Relaxed structures: Cs2K2OI2

In Cs2K2OI2, every I atom was replaced by Cl or Br. Each began in the structure of Cs2K2OI2, and the atoms and the lattice relaxed within its symmetry.

Cs2K2OI2 (I4/mmm), relaxed in HSE06 (VASP) (doubtful: two programs disagree under PBEsol):
{"group": "I4/mmm", "cell": {"a": 5.517, "c": 18.947}, "sites": [["Cs", "4e", 0, 0, 0.1463], ["I", "4e", 0, 0, 0.3672], ["K", "4c", 0, 0.5, 0], ["O", "2a", 0, 0, 0]]}

Cs2K2OI2 (I4/mmm), relaxed in PBEsol (Quantum ESPRESSO) (doubtful: two programs disagree under PBEsol):
{"group": "I4/mmm", "cell": {"a": 5.416, "c": 18.434}, "sites": [["Cs", "4e", 0, 0, 0.1477], ["I", "4e", 0, 0, 0.3678], ["K", "4c", 0, 0.5, 0], ["O", "2a", 0, 0, 0]]}

Cs2K2OI2 (I4/mmm), relaxed in r2SCAN (VASP) (doubtful: two programs disagree under PBEsol):
{"group": "I4/mmm", "cell": {"a": 5.496, "c": 18.803}, "sites": [["Cs", "4e", 0, 0, 0.1481], ["I", "4e", 0, 0, 0.3683], ["K", "4c", 0, 0.5, 0], ["O", "2a", 0, 0, 0]]}

Cs2K2OI2 (I4/mmm), relaxed in SCAN (VASP):
{"group": "I4/mmm", "cell": {"a": 5.473, "c": 18.701}, "sites": [["Cs", "4e", 0, 0, 0.1485], ["I", "4e", 0, 0, 0.3682], ["K", "4c", 0, 0.5, 0], ["O", "2a", 0, 0, 0]]}

Cs2K2OI2 (I4/mmm), relaxed in MS-B86bl (VASP):
{"group": "I4/mmm", "cell": {"a": 5.688, "c": 19.705}, "sites": [["Cs", "4e", 0, 0, 0.1419], ["I", "4e", 0, 0, 0.3698], ["K", "4c", 0, 0.5, 0], ["O", "2a", 0, 0, 0]]}

Cs2K2OI2 (I4/mmm), relaxed in vdW-DF-C09 (SIESTA):
{"group": "I4/mmm", "cell": {"a": 5.344, "c": 18.091}, "sites": [["Cs", "4e", 0, 0, 0.1514], ["I", "4e", 0, 0, 0.3675], ["K", "4c", 0, 0.5, 0], ["O", "2a", 0, 0, 0]]}

Cs2K2OCl2 (I4/mmm), relaxed in PBEsol (Quantum ESPRESSO) (doubtful: two programs disagree under PBEsol):
{"group": "I4/mmm", "cell": {"a": 5.124, "c": 17.094}, "sites": [["Cl", "4e", 0, 0, 0.3719], ["Cs", "4e", 0, 0, 0.1581], ["K", "4c", 0, 0.5, 0], ["O", "2a", 0, 0, 0]]}

Cs2K2OCl2 (I4/mmm), relaxed in r2SCAN (VASP) (doubtful: two programs disagree under PBEsol):
{"group": "I4/mmm", "cell": {"a": 5.177, "c": 17.385}, "sites": [["Cl", "4e", 0, 0, 0.3726], ["Cs", "4e", 0, 0, 0.1586], ["K", "4c", 0, 0.5, 0], ["O", "2a", 0, 0, 0]]}

Cs2K2OCl2 (I4/mmm), relaxed in SCAN (VASP):
{"group": "I4/mmm", "cell": {"a": 5.155, "c": 17.282}, "sites": [["Cl", "4e", 0, 0, 0.3729], ["Cs", "4e", 0, 0, 0.159], ["K", "4c", 0, 0.5, 0], ["O", "2a", 0, 0, 0]]}

Cs2K2OCl2 (I4/mmm), relaxed in MS-B86bl (VASP):
{"group": "I4/mmm", "cell": {"a": 5.36, "c": 18.153}, "sites": [["Cl", "4e", 0, 0, 0.3716], ["Cs", "4e", 0, 0, 0.1536], ["K", "4c", 0, 0.5, 0], ["O", "2a", 0, 0, 0]]}

Cs2K2OCl2 (I4/mmm), relaxed in vdW-DF-C09 (SIESTA):
{"group": "I4/mmm", "cell": {"a": 5.039, "c": 16.823}, "sites": [["Cl", "4e", 0, 0, 0.372], ["Cs", "4e", 0, 0, 0.1608], ["K", "4c", 0, 0.5, 0], ["O", "2a", 0, 0, 0]]}

Cs2K2OBr2 (I4/mmm), relaxed in PBEsol (Quantum ESPRESSO) (doubtful: two programs disagree under PBEsol):
{"group": "I4/mmm", "cell": {"a": 5.227, "c": 17.646}, "sites": [["Br", "4e", 0, 0, 0.3704], ["Cs", "4e", 0, 0, 0.154], ["K", "4c", 0, 0.5, 0], ["O", "2a", 0, 0, 0]]}

Cs2K2OBr2 (I4/mmm), relaxed in r2SCAN (VASP) (doubtful: two programs disagree under PBEsol):
{"group": "I4/mmm", "cell": {"a": 5.291, "c": 17.972}, "sites": [["Br", "4e", 0, 0, 0.3712], ["Cs", "4e", 0, 0, 0.1544], ["K", "4c", 0, 0.5, 0], ["O", "2a", 0, 0, 0]]}

Cs2K2OBr2 (I4/mmm), relaxed in SCAN (VASP):
{"group": "I4/mmm", "cell": {"a": 5.271, "c": 17.859}, "sites": [["Br", "4e", 0, 0, 0.3717], ["Cs", "4e", 0, 0, 0.155], ["K", "4c", 0, 0.5, 0], ["O", "2a", 0, 0, 0]]}

Cs2K2OBr2 (I4/mmm), relaxed in MS-B86bl (VASP):
{"group": "I4/mmm", "cell": {"a": 5.475, "c": 18.761}, "sites": [["Br", "4e", 0, 0, 0.3709], ["Cs", "4e", 0, 0, 0.1492], ["K", "4c", 0, 0.5, 0], ["O", "2a", 0, 0, 0]]}

Cs2K2OBr2 (I4/mmm), relaxed in vdW-DF-C09 (SIESTA):
{"group": "I4/mmm", "cell": {"a": 5.151, "c": 17.368}, "sites": [["Br", "4e", 0, 0, 0.3704], ["Cs", "4e", 0, 0, 0.1569], ["K", "4c", 0, 0.5, 0], ["O", "2a", 0, 0, 0]]}

Cs2K2OBr2 (I4/mmm), held on the lattice of Cs2K2OI2, relaxed in HSE06 (VASP) (doubtful: two programs disagree under PBEsol):
{"group": "I4/mmm", "cell": {"a": 5.517, "c": 18.944}, "sites": [["Br", "4e", 0, 0, 0.3763], ["Cs", "4e", 0, 0, 0.1445], ["K", "4c", 0, 0.5, 0], ["O", "2a", 0, 0, 0]]}

Cs2K2OBr2 (I4/mmm), held on the lattice of Cs2K2OI2, relaxed in PBEsol (Quantum ESPRESSO) (doubtful: two programs disagree under PBEsol):
{"group": "I4/mmm", "cell": {"a": 5.416, "c": 18.436}, "sites": [["Br", "4e", 0, 0, 0.3766], ["Cs", "4e", 0, 0, 0.1463], ["K", "4c", 0, 0.5, 0], ["O", "2a", 0, 0, 0]]}

Cs2K2OBr2 (I4/mmm), held on the lattice of Cs2K2OI2, relaxed in r2SCAN (VASP) (doubtful: two programs disagree under PBEsol):
{"group": "I4/mmm", "cell": {"a": 5.495, "c": 18.802}, "sites": [["Br", "4e", 0, 0, 0.3773], ["Cs", "4e", 0, 0, 0.1464], ["K", "4c", 0, 0.5, 0], ["O", "2a", 0, 0, 0]]}

Cs2K2OBr2 (I4/mmm), held on the lattice of Cs2K2OI2, relaxed in SCAN (VASP):
{"group": "I4/mmm", "cell": {"a": 5.474, "c": 18.695}, "sites": [["Br", "4e", 0, 0, 0.3777], ["Cs", "4e", 0, 0, 0.1467], ["K", "4c", 0, 0.5, 0], ["O", "2a", 0, 0, 0]]}

Cs2K2OBr2 (I4/mmm), held on the lattice of Cs2K2OI2, relaxed in MS-B86bl (VASP):
{"group": "I4/mmm", "cell": {"a": 5.688, "c": 19.705}, "sites": [["Br", "4e", 0, 0, 0.3803], ["Cs", "4e", 0, 0, 0.1395], ["K", "4c", 0, 0.5, 0], ["O", "2a", 0, 0, 0]]}

Cs2K2OBr2 (I4/mmm), held on the lattice of Cs2K2OI2, relaxed in vdW-DF-C09 (SIESTA):
{"group": "I4/mmm", "cell": {"a": 5.343, "c": 18.092}, "sites": [["Br", "4e", 0, 0, 0.3729], ["Cs", "4e", 0, 0, 0.1512], ["K", "4c", 0, 0.5, 0], ["O", "2a", 0, 0, 0]]}
